Relaxed structures: amorphous Nb17W12Te71 oxide

A learned potential made each cell by melting and quenching, and DFT then relaxed it at 0 K.

A cell of the glass, with its volume free (Nb6O68Te22W3), relaxed in r2SCAN+rVV10:
99
Lattice="11.4692 0 0 0 11.4692 0 0 0 11.4692" pbc="T T T"
O 9.911 0.68 0.05
Te 2.273 0.678 0.093
O 9.072 3.255 0.072
O 0.903 8.741 0.08
Te 5.736 1.146 0.192
O 6.157 3.036 0.155
Te 9.262 5.275 0.208
O 4.923 5.515 0.563
O 3.998 1.606 0.677
O 8.218 9.915 0.679
O 9.383 7.453 0.834
Nb 4.686 7.39 1.134
O 2.652 10.712 1.242
W 7.926 8.355 1.413
O 11.438 10.656 1.527
O 1.556 4.477 1.577
O 6.04 8.552 1.845
O 6.243 1.005 2.027
O 9.764 4.863 1.969
Te 1.339 9.367 2.046
O 7.44 6.288 2.053
O 3.66 7.216 2.496
O 11.169 8.343 2.797
O 8.784 1.356 2.898
O 7.151 3.709 2.986
O 8.395 8.644 3.211
Te 1.039 4.015 3.273
Nb 8.354 5.356 3.343
Te 10.477 0.785 3.508
Nb 7 1.979 3.463
O 2.542 2.964 3.713
O 1.309 10.592 3.754
O 4.045 9.971 4.001
O 1.633 5.646 4.117
O 9.761 6.474 4.093
O 9.84 10.657 4.181
O 5.164 2.181 4.301
Te 10.045 8.373 4.265
O 9.316 3.849 4.402
O 6.529 11.054 4.654
O 7.213 5.911 4.846
Te 5.744 9.193 4.865
O 2.907 0.759 5.248
Te 2.582 10.396 5.166
O 10.434 1.581 5.259
O 7.691 1.753 5.287
W 3.707 2.59 5.278
O 0.779 7.975 5.47
O 4.038 4.309 5.591
Te 1.169 6.237 5.921
W 9.289 3.045 6.028
Te 7.926 11.153 6.009
O 7.377 9.286 6.184
O 1.844 3.112 6.331
O 5.551 7.227 6.344
O 4.73 9.598 6.452
O 7.982 4.139 6.644
O 2.883 6.531 6.623
Nb 7.031 6.014 6.688
O 10.726 3.796 6.837
O 4.338 2.106 6.973
O 8.922 6.541 6.961
O 1.119 11.273 7.365
O 6.717 0.217 7.459
O 8.886 1.809 7.496
O 5.749 4.786 7.516
Te 11.207 10.084 7.684
Te 0.841 2.523 7.775
Te 3.858 4.965 7.798
Nb 4.831 8.269 7.974
Te 7.032 1.966 8.23
Te 3.759 0.644 8.401
Te 10.057 6.084 8.429
O 6.835 7.234 8.425
O 3.141 8.868 8.544
O 0.958 4.155 8.811
O 4.336 6.538 8.77
O 2.455 1.965 8.868
O 0.489 8.831 8.889
O 10.135 10.92 8.99
O 9.069 4.728 9.207
O 5.738 9.323 9.215
O 5.272 1.39 9.31
O 9.358 7.47 9.522
Te 7.607 8.551 9.556
O 4.261 4.067 9.757
O 7.831 1.482 9.886
O 1.736 6.469 9.851
Nb 2.037 8.202 10.049
O 3.377 11.347 10.214
Te 9.823 2.102 10.27
O 0.82 11.206 10.453
Te 5.789 4.64 10.633
Te 1.205 4.37 10.836
O 11.077 5.471 11.009
O 0.221 2.768 11.069
O 6.985 7.663 11.108
Te 10.729 10.378 11.109
O 3.578 8.157 11.275

A cell of the glass, with its volume free (Nb4O69Te22W5), relaxed in r2SCAN+rVV10:
100
Lattice="11.3416 0 0 0 11.3416 0 0 0 11.3416" pbc="T T T"
Te 10.137 5.27 0.144
O 9.569 3.488 0.219
O 8.635 1.116 0.298
O 0.628 4.784 0.303
O 4.523 7.525 0.26
O 3.377 4.078 0.615
Te 4.226 2.363 0.705
Te 5.444 5.946 0.686
O 2.391 8.956 0.665
O 9.39 9.731 0.729
Te 7.43 10.78 0.971
O 7.103 6.782 1.056
O 0.589 11.226 1.076
Te 4.079 9.348 1.417
O 7.335 3.225 1.483
O 6.062 0.639 1.633
Nb 1.693 4.255 1.875
O 2.034 2.427 2.054
O 6.981 9.265 2.133
O 2.215 6.155 2.228
Te 10.033 1.226 2.26
O 9.422 6.831 2.319
O 2.98 10.75 2.29
O 8.507 0.077 2.545
O 4.876 2.769 2.498
O 4.884 5.816 2.463
W 7.894 7.639 2.627
W 1.125 10.464 2.631
O 0.534 8.827 2.678
O 11.34 4.225 2.906
Te 6.655 2.244 3.125
O 3.796 8.339 3.062
O 10.961 0.022 3.441
O 9.5 2.319 3.703
O 2.7 4.233 3.697
Te 3.403 6.529 3.669
O 6.978 6.799 3.823
O 8.895 8.748 3.913
O 6.691 4.009 4.019
Te 2.692 2.428 4.317
O 0.838 2.182 4.38
O 1.7 10.682 4.519
W 10.72 3.679 4.645
Te 11.178 7.429 4.565
O 1.717 7.45 4.642
O 6.984 10.459 4.876
O 5.732 1.671 5.039
O 9.338 4.738 4.98
O 4.236 10.879 5.026
Te 8.953 10.079 5.227
O 10.93 9.107 5.432
O 0.68 4.621 5.451
Te 6.875 5.011 5.597
Te 2.867 9.78 5.737
Te 5.838 0.101 6.033
O 2.683 2.955 6.199
O 5.427 7.174 6.238
O 10.475 2.561 6.274
O 5.155 4.273 6.255
O 11.08 6.744 6.464
O 8.372 8.942 6.647
Te 0.21 1.001 6.693
O 2.871 5.939 6.73
O 7.756 0.797 6.998
O 7.553 3.812 6.998
O 2.217 10.806 7.215
Te 1.941 4.453 7.253
O 10.155 11.327 7.396
Te 0.695 7.972 7.592
O 4.355 9.475 7.625
O 8.457 6.241 7.843
Te 4.776 7.277 7.924
Te 5.248 3.743 8.126
Te 9.107 4.423 8.209
O 4.416 0.766 8.389
O 0.791 1.703 8.4
Nb 8.274 8.046 8.357
O 3.39 3.887 8.532
O 10.463 8.51 8.466
W 8.507 0.597 8.597
O 5.601 5.523 8.674
O 6.444 8.059 8.656
O 1.143 6.666 8.885
W 3.628 10.651 8.941
O 9.553 1.961 9.129
O 8.563 10.183 9.232
O 2.23 8.969 9.348
O 7.13 1.239 9.624
O 7.838 4.067 9.607
O 10.263 5.286 9.615
O 11.081 10.801 9.882
O 2.342 0.309 10.103
Te 0.649 1.04 10.246
O 8.791 7.848 10.185
O 4.584 10.159 10.331
Nb 10.146 9.191 10.533
Te 2.005 7.574 10.597
O 5.66 2.946 10.948
Nb 7.746 2.682 11.043
O 0.188 8.005 11.092

A cell of the glass, with its volume free (Nb6O68Te22W3), relaxed in r2SCAN+rVV10:
99
Lattice="11.4724 0 0 0 11.4724 0 0 0 11.4724" pbc="T T T"
O 4.24 4.532 0.021
O 6.819 4.023 0.277
W 10.02 8.493 0.307
O 10.742 10.259 0.352
Nb 1.277 10.144 0.531
O 3.326 10.849 0.539
O 0.464 8.269 0.841
O 6.007 0.551 0.976
W 4.271 0.816 0.987
Te 4.255 8.111 1.007
Te 7.985 2.799 1.073
O 5.534 6.689 1.063
O 9.43 4.096 1.211
O 2.969 6.688 1.403
Te 3.122 4.234 1.538
O 9.105 8.42 1.765
O 3.675 2.392 1.898
O 0.173 2.678 1.88
O 2.37 9.087 2.022
O 0.538 5.692 2.091
O 1.159 11.441 2.267
Te 11.057 1.029 2.594
Nb 1.421 7.423 2.581
O 5.121 8.768 2.555
Nb 10.732 4.421 2.659
O 4.156 0.076 2.915
O 4.651 4.57 2.881
O 9.611 5.82 3.354
O 11.323 8.067 3.549
Te 6.856 10.893 3.534
O 9.448 2.948 3.569
O 8.538 0.092 3.689
O 6.804 3.16 3.821
Te 6.196 7.466 3.839
O 2.311 7.055 4.12
Te 2.722 11.155 4.056
O 0.313 3.921 4.185
O 7.178 9.088 4.23
O 0.13 1.26 4.364
Te 4.806 3.389 4.367
O 2.721 1.494 4.528
Te 9.909 7.297 4.549
O 4.641 7.839 4.85
O 2.924 3.902 4.944
Te 8.26 2.617 4.977
O 6.329 0.333 5.193
Nb 1.38 2.819 5.258
O 5.356 4.958 5.4
O 7.223 6.827 5.464
O 8.32 4.459 5.643
O 11.052 6.217 5.555
O 3.859 10.703 5.587
Te 3.366 6.941 5.996
O 10.15 2.474 6.516
O 2.459 8.516 6.452
Te 6.859 5.282 6.613
O 1.166 1.32 6.664
Te 5.254 11.291 6.727
O 1.057 4.011 6.767
O 9.996 8.414 6.802
O 6.125 9.698 6.856
Te 10.857 0.824 6.989
O 6.378 3.137 7.087
Te 10.991 5.003 7.232
O 4.868 7.234 7.337
O 0.688 6.46 7.785
O 7.49 7.965 8.31
Te 2.198 9.326 8.345
O 8.94 10.255 8.348
O 7.527 0.976 8.402
O 4.007 9.816 8.441
W 9.466 8.392 8.463
Nb 5.732 8.454 8.524
O 8.349 3.953 8.684
O 9.468 6.426 8.708
O 10.876 0.991 8.905
Te 6.835 2.892 8.938
O 2.592 7.604 8.984
O 1.805 2.205 9.136
O 2.671 5.069 9.125
O 11.378 4.625 9.291
O 5.741 4.738 9.289
O 11.004 8.535 9.373
Te 1.27 6.229 9.605
O 6.33 10.171 9.556
Te 7.938 11.108 9.734
Te 3.295 3.31 9.815
O 5.326 7.372 10.049
Te 0.32 2.042 10.328
Te 9.348 5.272 10.269
O 1.877 9.613 10.377
O 8.746 8.834 10.507
O 7.741 6.255 10.689
O 4.085 1.681 10.869
Nb 5.977 5.687 10.893
O 8.576 2.057 10.969
O 1.003 0.579 11.213
O 2.042 3.469 11.293
O 10.289 6.647 11.308

A cell of the glass, with its volume free (Nb6O71Te22W4), relaxed in r2SCAN+rVV10:
103
Lattice="11.5168 0 0 0 11.5168 0 0 0 11.5168" pbc="T T T"
O 5.655 9.046 0.05
O 2.968 2.741 0.124
O 3.747 6.909 0.122
O 0.399 1.474 0.573
Nb 1.175 3.016 0.991
O 1.047 7.132 0.958
O 1.043 9.998 1.131
O 7.613 10.625 1.194
O 2.679 4.877 1.259
W 5.606 10.459 1.365
Nb 11.308 8.527 1.531
O 5.27 3.654 1.633
O 3.824 10.507 1.591
O 6.334 6.123 1.71
Te 2.654 6.655 1.819
Te 7.816 7.47 1.845
O 8.572 4.436 1.906
O 9.792 7.22 1.919
Te 9.03 0.069 1.955
O 11.226 3.894 2.005
O 10.048 10.015 2.025
O 5.815 0.465 2.559
Te 4.295 1.705 2.634
O 1.978 2.404 2.661
O 5.814 9.247 2.722
Te 6.151 4.673 2.97
Te 9.983 4.809 3.066
O 0.572 8.326 3.291
O 1.44 5.818 3.371
Te 1.402 0.507 3.522
O 10.803 1.292 3.635
O 8.466 -0.001 3.779
O 7.839 6.347 3.76
O 3.336 0.527 3.946
O 4.662 5.612 3.871
O 4.859 2.733 4.067
O 9.462 3.331 4.223
O 8.133 8.696 4.264
Te 4.628 9.625 4.465
Te 1.161 7.118 4.732
O 2.966 7.716 4.68
O 1.061 10.697 4.895
O 1.223 1.768 5.013
O 6.152 10.6 5.04
Te 2.245 3.762 5.13
O 5.428 8 5.064
W 10.801 2.311 5.158
O 0.297 3.975 5.19
Nb 8.059 10.318 5.211
W 7.756 7.191 5.477
Nb 4.385 6.377 5.687
O 10.048 9.819 5.691
O 2.409 5.597 5.828
O 9.212 6.555 6.127
O 10.722 0.789 6.222
O 6.409 6.128 6.155
O 3.91 10.089 6.307
Te 5.824 3.04 6.378
O 4.583 4.504 6.442
Nb 0.008 10.516 6.49
O 7.602 8.733 6.646
O 9.747 3.002 6.696
O 2.246 3.117 6.892
O 1.266 8.903 6.878
O 8.007 11.136 6.954
O 3.762 7.45 7.243
O 4.64 1.874 7.268
O 1.663 0.131 7.38
Te 2.999 9.167 7.639
O 6.983 3.292 7.843
Nb 2.678 1.521 7.977
Te 8.87 2.199 8.173
O 10.643 10.317 8.322
W 7.7 9.845 8.392
O 5.989 9.845 8.771
O 10.576 1.431 9.098
O 8.442 8.366 9.113
O 1.723 2.388 9.247
O 9.285 3.692 9.216
Te 1.217 4.466 9.24
O 3.806 0.496 9.279
O 1.057 6.532 9.525
Te 10.941 7.513 9.462
O 8.341 11.08 9.534
O 3.043 4.737 9.631
Te 5.579 1.045 9.73
Te 7.737 6.275 9.851
O 5.832 6.652 10.045
O 1 11.003 9.973
Te 10.591 11.28 9.965
O 9.909 6.089 10.071
O 5.158 2.819 10.156
Te 4.523 8.055 10.386
O 2.937 9.405 10.756
O 0.586 4.169 10.96
O 7.527 4.672 10.952
O 10.883 8.547 11.066
Te 9.085 3.583 11.245
Te 4.15 4.174 11.23
O 8.219 1.971 11.261
O 5.398 0.285 11.418
O 8.016 7.301 11.458
Te 2.213 10.95 11.488

A cell of the glass, with its volume free (Nb4O68Te23W4), relaxed in r2SCAN+rVV10:
99
Lattice="11.4721 0 0 0 11.4721 0 0 0 11.4721" pbc="T T T"
O 11.136 3.628 0.236
Nb 6.065 6.394 0.28
O 4.235 6.87 0.318
O 7.313 7.805 0.513
O 1.714 5.281 0.631
O 1.75 8.106 0.688
O 1.105 1.321 0.791
Te 11.274 11.393 0.853
O 5.654 0.714 0.99
Te 5.409 2.62 1.031
O 7.789 2.613 1.024
O 3.408 2.589 1.097
O 10.669 6.315 1.142
O 9.933 1.198 1.306
O 6.18 5.039 1.432
O 3.073 11.298 1.409
W 0.084 4.907 1.528
Nb 4.715 10.554 1.458
O 9.124 10.022 1.655
Te 2.987 7.265 1.898
O 4.152 8.714 2.119
Te 2.278 1.598 2.3
O 9.995 4.015 2.443
O 6.495 9.864 2.411
Nb 9.109 2.424 2.615
O 1.164 3.258 2.687
O 5.476 2.561 2.902
O 0.552 11.372 2.969
O 7.826 0.627 3.179
O 0.82 5.624 3.195
W 8.203 10.081 3.157
O 1.954 8.18 3.453
O 4.543 10.972 3.552
O 8.261 8.406 3.826
O 10.278 1.748 4.005
O 7.859 2.979 3.969
O 3.296 4.193 4.095
O 7.17 5.849 4.106
Te 5.378 4.846 4.152
O 9.701 10.569 4.348
Te 6.571 1.628 4.485
Nb 1.54 4.099 4.549
Te 0.663 7.344 4.55
Te 5.328 9.532 4.465
Te 11.229 0.241 4.63
O 1.266 2.011 4.951
O 11.002 4.364 5.033
O 6.899 10.416 4.995
Te 8.546 6.591 5.133
O 5.722 3.435 5.347
O 4.742 6.209 5.393
O 1.663 6.053 5.476
O 1.089 8.911 5.824
O 2.111 11.359 6.023
O 7.923 1.281 6.077
O 4.392 10.081 6.091
Te 9.85 3.504 6.207
O 8.55 4.872 6.259
O 7.467 7.372 6.446
O 2.154 3.599 6.462
W 2.651 9.577 6.628
W 2.207 1.744 6.67
O 3.242 7.862 6.897
Te 8.363 11.147 6.992
O 3.953 1.521 7.092
O 10.422 6.971 7.233
Te 4.217 6.03 7.251
O 5.907 4.977 7.522
O 10.898 4.074 7.66
O 9.821 0.641 7.837
O 1.158 1.488 8.032
Te 0.322 6.182 8.133
O 5.425 7.315 8.079
O 7.072 0.029 8.312
Te 7.129 6.322 8.274
O 2.447 9.983 8.319
Te 5.402 2.195 8.481
Te 11.136 10.873 8.928
O 9.605 9.82 9.139
O 4.152 3.293 9.231
O 0.539 7.814 9.329
O 7.445 8.225 9.285
O 4.899 0.575 9.544
Te 5.719 10.296 9.471
O 2.783 6.169 9.569
O 10.974 5.379 9.738
Te 11.151 3.439 9.777
O 1.665 3.673 9.807
O 9.042 3.417 10.039
O 6.577 2.528 10.141
O 6.351 5.685 10.091
Te 2.05 8.525 10.239
O 10.775 0.532 10.443
O 0.895 10.027 10.533
Te 3.013 4.662 10.639
Te 8.239 1.893 10.747
Te 8.461 8.848 10.742
O 7.276 10.39 10.734
O 4.746 9.851 11.101

A cell of the glass, with its volume free (Nb6O68Te22W3), relaxed in r2SCAN+rVV10:
99
Lattice="11.3559 0 0 0 11.3559 0 0 0 11.3559" pbc="T T T"
O 4.223 6.567 0.077
O 10.899 8.657 0.138
O 5.545 8.908 0.248
O 8.968 6.826 0.638
W 8.329 2.048 0.66
O 6.883 2.971 0.78
O 9.484 3.537 0.782
Te 5.957 7.229 0.945
O 11.195 5.345 1.141
Te 2.567 6.823 1.087
W 9.377 8.809 1.077
Nb 6.578 10.506 1.059
O 10.495 1.449 1.196
Nb 0.171 3.312 1.161
O 2.546 8.656 1.36
O 7.809 0.598 1.724
O 1.949 4.133 1.813
Te 0.459 0.169 1.997
O 7.416 8.733 2.013
O 1.331 1.906 2.071
O 9.865 10.035 2.242
Te 9.721 5.703 2.258
Te 3.269 2.917 2.433
O 4.848 7.159 2.514
O 5.349 10.561 2.5
O 2.761 11.24 2.531
O 4.424 4.506 2.58
O 9.717 7.646 2.755
O 10.692 3.605 3.212
Te 3.669 9.793 3.239
O 7.218 6.551 3.279
Nb 5.529 5.53 3.738
O 11.245 6.058 3.698
O 11.169 0.652 3.797
Te 0.562 7.908 4.138
Te 7.939 8.12 4.1
O 6.61 4.044 4.249
O 2.803 3.049 4.259
Te 7.83 2.585 4.647
Te 0.202 4.098 4.84
O 1.933 9.8 4.844
O 4.314 10.67 4.923
O 6.291 1.54 5.014
O 6.15 8.352 5.023
O 4.704 5.916 5.239
O 8.817 0.674 5.278
O 1.632 6.872 5.343
O 10.598 8.438 5.29
O 8.406 6.674 5.379
Te 10.667 0.592 5.609
O 10.862 2.466 5.771
O 10.16 4.872 5.86
O 2.34 1.041 5.951
Te 3.522 2.591 6.204
Te 6.375 11.259 6.223
Te 2.957 10.592 6.312
O 7.985 3.142 6.433
O 3.823 8.159 6.489
Te 9.759 6.688 6.714
O 2.151 3.677 6.846
Te 5.714 7.811 6.806
O 4.724 0.469 6.982
Te 2.574 6.66 7.081
O 8.622 8.524 7.141
O 5.958 9.498 7.561
O 7.153 0.739 7.743
O 4.888 4.765 7.875
O 8.519 5.768 7.905
O 1.31 7.794 7.897
O 9.79 0.703 7.954
Nb 8.126 2.4 8.202
O 3.533 2.334 8.312
O 0.936 1.898 8.451
O 1.358 5.118 8.634
O 3.803 6.987 8.834
Te 8.612 9.422 8.797
O 9.831 3.072 8.976
Nb 1.959 3.513 9.042
O 10.485 9.35 9.02
O 6.911 3.283 9.061
O 3.643 11.027 9.203
Te 10.76 1.425 9.413
W 4.659 5.483 9.437
Te 4.737 1.233 9.482
O 10.512 6.673 9.519
O 8.037 7.804 9.714
Nb 0.561 8.101 9.712
Te 8.77 6.007 9.852
O 1.775 9.48 9.961
O 6.295 5.859 10.065
O 3.489 4.237 10.166
O 8.364 1.424 10.345
O 0.803 3.231 10.754
O 1.587 6.894 10.818
O 3.509 1.477 10.914
Te 2.861 10.751 11.025
O 5.815 0.053 11.074
O 1.193 0.216 11.314
O 8.328 9.861 11.334
